Relaxed structures: Pm-3m NiAl(110) on Pm-3m FeNi3(110)

3 cells of NiAl(110) on 2 of FeNi3(110), with [1-11] along [1-10]; the film is strained by +0.1% and +0.1% in the plane and +0.1% along its normal. The learned potential PET-MAD placed the film on the substrate, for up to three pairs of terminations. DFT then relaxed up to 6 Å on each side of the interface, with the rest of the substrate held and the rest of the film rigid, and the same atoms of each slab alone.

The interface (18 Al, 10 Fe and 48 Ni atoms), relaxed in r2SCAN+rVV10:
76
Lattice="0 4.9563 0 -7.0092 0 0 0 0 38.4" pbc="T T F"
Ni -5.257 1.239 7.637
Ni -1.752 1.239 7.637
Ni -5.257 3.717 7.637
Ni -1.752 3.717 7.637
Fe -3.505 0 8.876
Fe 0 0 8.876
Ni -3.505 2.478 8.876
Ni 0 2.478 8.876
Ni -5.257 1.239 10.115
Ni -1.752 1.239 10.115
Ni -5.257 3.717 10.115
Ni -1.752 3.717 10.115
Ni -3.505 0 11.354
Ni 0 0 11.354
Fe -3.505 2.478 11.354
Fe 0 2.478 11.354
Ni -5.257 1.239 12.593
Ni -1.752 1.239 12.593
Ni -5.257 3.717 12.593
Ni -1.752 3.717 12.593
Fe -3.503 0.002 13.826
Fe 0.001 0.001 13.829
Ni -7.008 2.48 13.832
Ni -3.503 2.479 13.831
Ni -5.257 1.24 15.066
Ni -1.747 1.239 15.062
Ni -5.256 3.724 15.066
Ni -1.747 3.721 15.076
Ni -7.006 0.015 16.304
Fe -3.494 2.475 16.306
Fe -0.001 2.494 16.317
Ni -3.498 4.952 16.291
Ni -1.758 1.24 17.548
Ni -5.26 3.72 17.546
Ni -5.243 1.253 17.551
Ni -1.733 3.731 17.593
Fe -3.522 0.058 18.71
Fe -6.966 4.887 18.744
Ni -7.001 2.37 18.779
Ni -3.501 2.587 18.755
Al -1.943 1.548 20.175
Ni -2.029 4.049 20.346
Al -4.756 1.541 20.44
Ni -4.59 4.034 20.599
Ni -6.881 0.707 20.945
Al -6.833 3.251 20.888
Ni -3.179 0.683 22.439
Al -3.198 3.178 22.452
Ni -5.518 2.343 22.672
Al -5.508 4.841 22.708
Al -0.93 1.661 22.791
Ni -0.94 4.166 22.777
Al -4.337 1.565 24.639
Ni -4.344 4.025 24.649
Ni -6.691 0.776 24.693
Ni -2.061 2.508 24.692
Al -6.698 3.262 24.695
Al -2.071 4.956 24.7
Ni -3.195 0.794 26.716
Al -0.859 1.62 26.707
Ni -5.532 2.446 26.716
Al -3.196 3.272 26.707
Ni -0.859 4.098 26.716
Al -5.532 4.924 26.707
Ni -6.7 0.795 28.683
Al -4.364 1.621 28.737
Ni -2.027 2.447 28.683
Al -6.7 3.273 28.737
Ni -4.364 4.099 28.683
Al -2.027 4.925 28.737
Ni -3.192 0.799 30.657
Ni -5.528 2.451 30.657
Ni -0.855 4.103 30.657
Al -0.857 1.625 30.794
Al -3.193 3.278 30.794
Al -5.53 4.93 30.794

The strained slab of Pm-3m NiAl(110) alone (18 Al and 18 Ni atoms), relaxed in r2SCAN+rVV10:
36
Lattice="0 4.9563 0 -7.0092 0 0 0 0 24" pbc="T T F"
Al -4.358 1.631 6.872
Al -6.695 3.283 6.872
Al -2.022 4.935 6.872
Ni -6.695 0.804 7.044
Ni -2.022 2.457 7.044
Ni -4.358 4.109 7.044
Ni -3.191 0.803 8.984
Al -0.854 1.63 8.951
Ni -5.527 2.455 8.984
Al -3.191 3.281 8.951
Ni -0.854 4.107 8.984
Al -5.527 4.934 8.951
Ni -6.695 0.803 10.969
Al -4.359 1.629 10.984
Ni -2.023 2.455 10.969
Al -6.695 3.281 10.984
Ni -4.359 4.107 10.969
Al -2.023 4.933 10.984
Ni -3.191 0.802 13.011
Al -0.855 1.629 13.002
Ni -5.527 2.454 13.011
Al -3.191 3.28 13.002
Ni -0.854 4.106 13.011
Al -5.528 4.933 13.002
Ni -6.696 0.803 14.977
Al -4.359 1.63 15.031
Ni -2.023 2.455 14.977
Al -6.695 3.282 15.031
Ni -4.359 4.108 14.977
Al -2.023 4.934 15.031
Ni -3.187 0.807 16.951
Ni -5.524 2.459 16.951
Ni -0.851 4.111 16.951
Al -0.852 1.634 17.089
Al -3.189 3.286 17.089
Al -5.525 4.938 17.089

The interface (18 Al, 10 Fe and 48 Ni atoms), relaxed in r2SCAN+rVV10:
76
Lattice="0 4.9563 0 -7.0092 0 0 0 0 38.4" pbc="T T F"
Ni -3.505 0 7.615
Ni 0 0 7.615
Fe -3.505 2.478 7.615
Fe 0 2.478 7.615
Ni -5.257 1.239 8.854
Ni -1.752 1.239 8.854
Ni -5.257 3.717 8.854
Ni -1.752 3.717 8.854
Fe -3.505 0 10.093
Fe 0 0 10.093
Ni -3.505 2.478 10.093
Ni 0 2.478 10.093
Ni -5.257 1.239 11.332
Ni -1.752 1.239 11.332
Ni -5.257 3.717 11.332
Ni -1.752 3.717 11.332
Ni -3.505 0 12.571
Ni 0 0 12.571
Fe -3.505 2.478 12.571
Fe 0 2.478 12.571
Ni -5.26 1.242 13.807
Ni -1.756 1.243 13.808
Ni -5.26 3.72 13.808
Ni -1.756 3.721 13.807
Ni -3.51 2.484 15.048
Fe -3.51 0.008 15.07
Fe -0.007 0.006 15.067
Ni -0.009 2.486 15.051
Ni -5.271 1.253 16.271
Ni -1.753 1.258 16.277
Ni -5.267 3.715 16.275
Ni -1.764 3.726 16.279
Ni -3.495 0.025 17.51
Ni -0.032 0 17.512
Fe -3.538 2.487 17.583
Fe -0.01 2.511 17.602
Ni -1.758 1.174 18.718
Ni -5.299 1.311 18.688
Ni -1.815 3.624 18.72
Ni -5.232 3.881 18.697
Al -3.601 1.351 20.415
Al -6.027 2.841 20.602
Ni -3.624 3.824 20.607
Ni -5.917 0.363 20.748
Al -1.263 4.732 20.697
Ni -1.341 2.257 20.792
Ni -2.509 0.575 22.648
Ni -4.773 2.114 22.619
Ni -0.108 3.792 22.649
Al -0.12 1.321 22.67
Al -2.495 3.043 22.672
Al -4.775 4.596 22.658
Ni -5.97 0.484 24.672
Al -3.639 1.346 24.69
Ni -1.299 2.183 24.667
Al -5.964 2.969 24.674
Ni -3.635 3.826 24.697
Al -1.301 4.656 24.671
Ni -2.467 0.512 26.715
Al -0.131 1.339 26.707
Ni -4.803 2.164 26.715
Al -2.467 2.991 26.707
Ni -0.13 3.816 26.715
Al -4.804 4.643 26.707
Ni -5.972 0.514 28.682
Al -3.635 1.34 28.736
Ni -1.299 2.166 28.682
Al -5.972 2.992 28.736
Ni -3.635 3.818 28.682
Al -1.299 4.644 28.736
Ni -2.463 0.517 30.656
Ni -4.8 2.17 30.656
Ni -0.127 3.822 30.656
Al -0.129 1.344 30.794
Al -2.465 2.996 30.794
Al -4.801 4.648 30.794
